Relaxed structures from a DFT study of one Sr atom on free-standing pristine monolayer 1H-TaS2

They can include metastable forms and reference structures, such as a clean host or a free molecule. Learned potentials proposed many of the starting structures, and made any amorphous part.

A slab (S32SrTa16), relaxed in rev-vdW-DF2:
49
Lattice="13.3021 0 0 -6.6511 11.52 0 0 0 17" pbc="T T F"
S 5.001 0.948 6.02
S 8.288 0.953 6.034
S -0.009 3.847 6.032
S 6.647 3.839 5.987
S 3.314 3.86 6.036
S 9.967 3.861 6.035
S 4.962 6.716 6.035
S 8.328 6.711 6.02
S -3.323 9.595 6.028
S 3.312 9.599 6.032
S 1.651 0.965 6.086
S 11.632 0.962 6.073
S -1.675 6.722 6.062
S 1.656 6.721 6.053
S -0.01 9.605 6.062
S 6.639 9.603 6.086
Ta 3.383 1.934 7.572
Ta 9.936 1.94 7.573
Ta -0.014 1.962 7.599
Ta 6.635 1.967 7.587
Ta -1.657 4.777 7.608
Ta 1.648 4.785 7.606
Ta 5.033 4.771 7.585
Ta 8.263 4.786 7.587
Ta 6.666 7.619 7.572
Ta -3.356 7.7 7.608
Ta 0.001 7.676 7.613
Ta 3.329 7.696 7.606
Ta -4.943 10.531 7.597
Ta 4.942 10.547 7.599
Ta -1.698 10.572 7.608
Ta 1.683 10.563 7.609
S 3.334 3.851 9.149
S 4.98 6.703 9.149
S 6.644 9.532 9.15
S 1.715 0.996 9.15
S 5.003 0.97 9.166
S 8.287 0.973 9.153
S 11.573 0.995 9.165
S -0.006 3.848 9.199
S 6.646 3.84 9.19
S 9.949 3.852 9.153
S -1.682 6.718 9.164
S 1.664 6.716 9.171
S 8.31 6.698 9.166
S -3.322 9.595 9.204
S -0.01 9.613 9.164
S 3.313 9.596 9.199
Sr -6.646 11.514 11.013

A slab (S32SrTa16), relaxed in rev-vdW-DF2:
49
Lattice="13.3021 0 0 -6.6511 11.52 0 0 0 17" pbc="T T F"
S -0.002 9.598 5.95
S 1.675 0.948 5.998
S 4.985 0.956 5.99
S 8.306 0.951 5.973
S 11.61 0.95 6.011
S 3.334 3.849 5.954
S 9.959 3.847 5.952
S -0.011 3.864 6.006
S 6.64 3.855 6.005
S -1.663 6.722 5.974
S 1.652 6.727 5.987
S 4.991 6.713 5.994
S 8.293 6.715 6.01
S -3.329 9.599 5.988
S 3.309 9.6 5.983
S 6.645 9.583 5.955
Ta 0.005 1.917 7.499
Ta 6.669 1.924 7.543
Ta 3.342 1.965 7.525
Ta 9.931 1.967 7.526
Ta -1.727 4.806 7.526
Ta 1.716 4.796 7.525
Ta -3.321 7.662 7.544
Ta -0.014 7.707 7.537
Ta 3.339 7.673 7.544
Ta -5.02 10.516 7.525
Ta -1.632 10.535 7.536
Ta 5.011 10.503 7.526
Ta 1.632 10.551 7.537
Ta 4.96 4.795 7.56
Ta 8.34 4.776 7.56
Ta 6.634 7.703 7.56
S 1.687 0.942 9.09
S 11.604 0.943 9.081
S 4.977 0.959 9.089
S 8.315 0.954 9.108
S 3.318 3.838 9.142
S 6.641 3.846 9.112
S 9.977 3.836 9.146
S -0.007 3.873 9.084
S -1.661 6.713 9.107
S 1.651 6.718 9.093
S 4.984 6.717 9.123
S 8.3 6.718 9.109
S -3.335 9.604 9.092
S -0.003 9.598 9.131
S 3.316 9.605 9.098
S 6.645 9.602 9.142
Sr -0.015 1.921 11.05

A slab (S32SrTa16), relaxed in rev-vdW-DF2:
49
Lattice="13.3021 0 0 -6.6511 11.52 0 0 0 17" pbc="T T F"
S 4.954 0.973 6.048
S 8.283 0.975 6.04
S 11.594 0.962 5.994
S -0.024 3.878 5.997
S 3.28 3.869 6.031
S 6.615 3.877 6.007
S 9.927 3.868 6.001
S -1.69 6.74 6.04
S 1.635 6.732 6.02
S 8.262 6.732 6.004
S -0.043 9.624 6.04
S 3.302 9.617 6.024
S 6.603 9.624 6.031
S 1.62 0.986 6.082
S 4.95 6.743 6.061
S -3.352 9.622 6.052
Ta -0.115 1.983 7.558
Ta 3.322 1.97 7.584
Ta 6.624 1.975 7.564
Ta 9.987 1.962 7.571
Ta -1.698 4.771 7.571
Ta 1.615 4.819 7.593
Ta 4.961 4.784 7.596
Ta 8.288 4.817 7.577
Ta -3.389 7.67 7.563
Ta 0.001 7.696 7.592
Ta 3.261 7.715 7.6
Ta 6.654 7.71 7.595
Ta -5.036 10.54 7.582
Ta -1.684 10.575 7.592
Ta 1.647 10.553 7.592
Ta 4.951 10.596 7.593
S 1.563 1.018 9.121
S 8.29 0.993 9.12
S 9.931 3.865 9.15
S -1.702 6.725 9.119
S 4.955 6.74 9.139
S 5.015 1.012 9.169
S 11.593 0.985 9.163
S -0.044 3.868 9.159
S 3.28 3.868 9.174
S 6.634 3.87 9.158
S 1.627 6.728 9.176
S 8.278 6.719 9.161
S -3.357 9.55 9.163
S -0.036 9.62 9.167
S 3.302 9.627 9.172
S 6.604 9.624 9.174
Sr 3.252 0.038 11.006

A slab (S32SrTa16), relaxed in rev-vdW-DF2:
49
Lattice="13.3021 0 0 -6.6511 11.52 0 0 0 17" pbc="T T F"
S 3.303 3.978 5.526
S 4.941 0.869 5.743
S 9.803 3.8 5.683
S 1.567 6.886 5.687
S -1.807 6.96 5.682
S 6.598 3.893 5.775
S 8.195 1.019 5.871
S 11.532 0.961 5.95
S 4.976 6.914 5.854
S 8.202 6.898 5.863
S -0.097 9.699 5.878
S 3.308 9.698 5.971
S -3.582 9.83 6.213
S 6.697 9.884 6.319
Ta -2.029 5.036 7.047
Ta 3.49 2.147 7.058
Ta 1.762 5.01 7.14
S -0.149 3.637 7.173
Ta 4.944 4.882 7.289
Ta 8.198 4.935 7.329
Ta -0.096 7.735 7.347
Ta 9.906 1.872 7.402
Ta 6.524 2.005 7.389
Ta 3.23 7.712 7.4
Ta -3.42 7.707 7.478
Ta 6.611 7.721 7.545
Ta -1.689 10.542 7.536
Ta 1.558 10.649 7.467
Ta 4.807 10.74 7.658
S 1.394 1.171 7.823
Ta -5.028 10.271 8.281
S 3.232 3.924 8.771
S 9.914 3.918 8.83
S 6.555 3.934 8.912
S -1.663 6.59 8.904
S 1.513 6.645 8.891
S 4.763 1.073 8.985
S 8.159 1.07 8.988
S 4.865 6.716 8.962
S 8.254 6.691 9.044
S -0.018 9.558 9.023
S 3.157 9.566 9.043
S 11.369 1.013 9.277
S -3.066 9.364 9.272
S 6.292 9.492 9.347
Ta 2.502 1.592 9.927
Sr -0.823 3.554 10.104
S -4.865 11.157 10.743
S 1.621 2.99 11.474
